Relaxed crystal structures

ThAu2In (Fm-3m), relaxed in PBE:
{"group": "Fm-3m", "cell": {"a": 7.184}, "sites": [["Th", "4a", 0, 0, 0], ["Au", "8c", 0.25, 0.25, 0.25], ["In", "4b", 0.5, 0.5, 0.5]]}

LaH3 (Fm-3m), relaxed in PBE:
{"group": "Fm-3m", "cell": {"a": 5.569}, "sites": [["La", "4a", 0, 0, 0], ["H", "8c", 0.25, 0.25, 0.25], ["H", "4b", 0.5, 0.5, 0.5]]}

AcMg3 (Fm-3m), relaxed in PBE:
{"group": "Fm-3m", "cell": {"a": 7.722}, "sites": [["Ac", "4a", 0, 0, 0], ["Mg", "8c", 0.25, 0.25, 0.25], ["Mg", "4b", 0.5, 0.5, 0.5]]}

La2MgIr (Fm-3m), relaxed in PBE:
{"group": "Fm-3m", "cell": {"a": 7.457}, "sites": [["Mg", "4a", 0, 0, 0], ["La", "8c", 0.25, 0.25, 0.25], ["Ir", "4b", 0.5, 0.5, 0.5]]}

Ba2PdPt (Fm-3m), relaxed in PBE:
{"group": "Fm-3m", "cell": {"a": 7.737}, "sites": [["Pd", "4a", 0, 0, 0], ["Ba", "8c", 0.25, 0.25, 0.25], ["Pt", "4b", 0.5, 0.5, 0.5]]}

Ca2PdPt (Fm-3m), relaxed in PBE:
{"group": "Fm-3m", "cell": {"a": 7.017}, "sites": [["Pd", "4a", 0, 0, 0], ["Ca", "8c", 0.25, 0.25, 0.25], ["Pt", "4b", 0.5, 0.5, 0.5]]}

La2AgAu (Fm-3m), relaxed in PBE:
{"group": "Fm-3m", "cell": {"a": 7.61}, "sites": [["Ag", "4a", 0, 0, 0], ["La", "8c", 0.25, 0.25, 0.25], ["Au", "4b", 0.5, 0.5, 0.5]]}

Ac2AgAu (Fm-3m), relaxed in PBE:
{"group": "Fm-3m", "cell": {"a": 7.876}, "sites": [["Ag", "4a", 0, 0, 0], ["Ac", "8c", 0.25, 0.25, 0.25], ["Au", "4b", 0.5, 0.5, 0.5]]}

Ba2IrAu (Fm-3m), relaxed in PBE:
{"group": "Fm-3m", "cell": {"a": 7.746}, "sites": [["Au", "4a", 0, 0, 0], ["Ba", "8c", 0.25, 0.25, 0.25], ["Ir", "4b", 0.5, 0.5, 0.5]]}

BaLaAu2 (Fm-3m), relaxed in PBE:
{"group": "Fm-3m", "cell": {"a": 7.771}, "sites": [["La", "4a", 0, 0, 0], ["Au", "8c", 0.25, 0.25, 0.25], ["Ba", "4b", 0.5, 0.5, 0.5]]}

LaAg2In (Fm-3m), relaxed in PBE:
{"group": "Fm-3m", "cell": {"a": 7.252}, "sites": [["La", "4a", 0, 0, 0], ["Ag", "8c", 0.25, 0.25, 0.25], ["In", "4b", 0.5, 0.5, 0.5]]}
